Relaxed crystal structures

La5Ta2O12 (C2/m), relaxed in r2SCAN:
{"group": "C2/m", "cell": {"a": 12.987, "b": 6.112, "c": 7.847, "beta": 107.43}, "sites": [["La", "2a", 0, 0, 0], ["La", "4i", 0.3073, 0, 0.1406], ["La", "4i", 0.3076, 0, 0.6685], ["Ta", "4h", 0, 0.2348, 0.5], ["O", "4i", 0.0014, 0, 0.6844], ["O", "4i", 0.4989, 0, 0.6717], ["O", "8j", 0.156, 0.2494, 0.0788], ["O", "8j", 0.1577, 0.2606, 0.5777]]}

Ba8Ta7O24 (P3m1), relaxed in r2SCAN:
{"group": "P3m1", "cell": {"a": 5.851, "c": 19.003}, "sites": [["Ba", "1a", 0, 0, 0], ["Ba", "1a", 0, 0, 0.2207], ["Ba", "1a", 0, 0, 0.6012], ["Ba", "1b", "1/3", "2/3", 0.0951], ["Ba", "1b", "1/3", "2/3", 0.4864], ["Ba", "1b", "1/3", "2/3", 0.717], ["Ba", "1c", "2/3", "1/3", 0.3503], ["Ba", "1c", "2/3", "1/3", 0.8647], ["Ta", "1a", 0, 0, 0.4133], ["Ta", "1a", 0, 0, 0.7899], ["Ta", "1b", "1/3", "2/3", 0.2904], ["Ta", "1b", "1/3", "2/3", 0.9154], ["Ta", "1c", "2/3", "1/3", 0.1584], ["Ta", "1c", "2/3", "1/3", 0.5327], ["Ta", "1c", "2/3", "1/3", 0.6669], ["O", "3d", 0.1649, 0.8351, 0.8412], ["O", "3d", 0.1679, 0.8321, 0.3542], ["O", "3d", 0.4895, 0.5105, 0.9658], ["O", "3d", 0.4975, 0.5025, 0.2341], ["O", "3d", 0.5053, 0.4947, 0.6002], ["O", "3d", 0.8294, 0.1706, 0.1134], ["O", "3d", 0.8363, 0.1637, 0.4742], ["O", "3d", 0.8375, 0.1625, 0.7228]]}

Ba8Ta7O24 (P-3m1), relaxed in r2SCAN:
{"group": "P-3m1", "cell": {"a": 5.795, "c": 18.923}, "sites": [["Ta", "1a", 0, 0, 0], ["Ta", "2d", "1/3", "2/3", 0.1235], ["Ta", "2d", "2/3", "1/3", 0.2511], ["Ta", "2c", 0, 0, 0.3829], ["Ba", "2d", "2/3", "1/3", 0.063], ["Ba", "2c", 0, 0, 0.1893], ["Ba", "2d", "1/3", "2/3", 0.3202], ["Ba", "2d", "2/3", "1/3", 0.4575], ["O", "6i", 0.1675, 0.8325, 0.0621], ["O", "6i", 0.5015, 0.4985, 0.1848], ["O", "6i", 0.8322, 0.1678, 0.3058], ["O", "6i", 0.1634, 0.8366, 0.4285]]}

KTa2Nb2O6 (P4/mmm), relaxed in r2SCAN:
{"group": "P4/mmm", "cell": {"a": 4.129, "c": 8.244}, "sites": [["K", "1a", 0, 0, 0], ["Ta", "2h", 0.5, 0.5, 0.2417], ["Nb", "2e", 0, 0.5, 0.5], ["O", "1b", 0, 0, 0.5], ["O", "1c", 0.5, 0.5, 0], ["O", "4i", 0, 0.5, 0.2415]]}
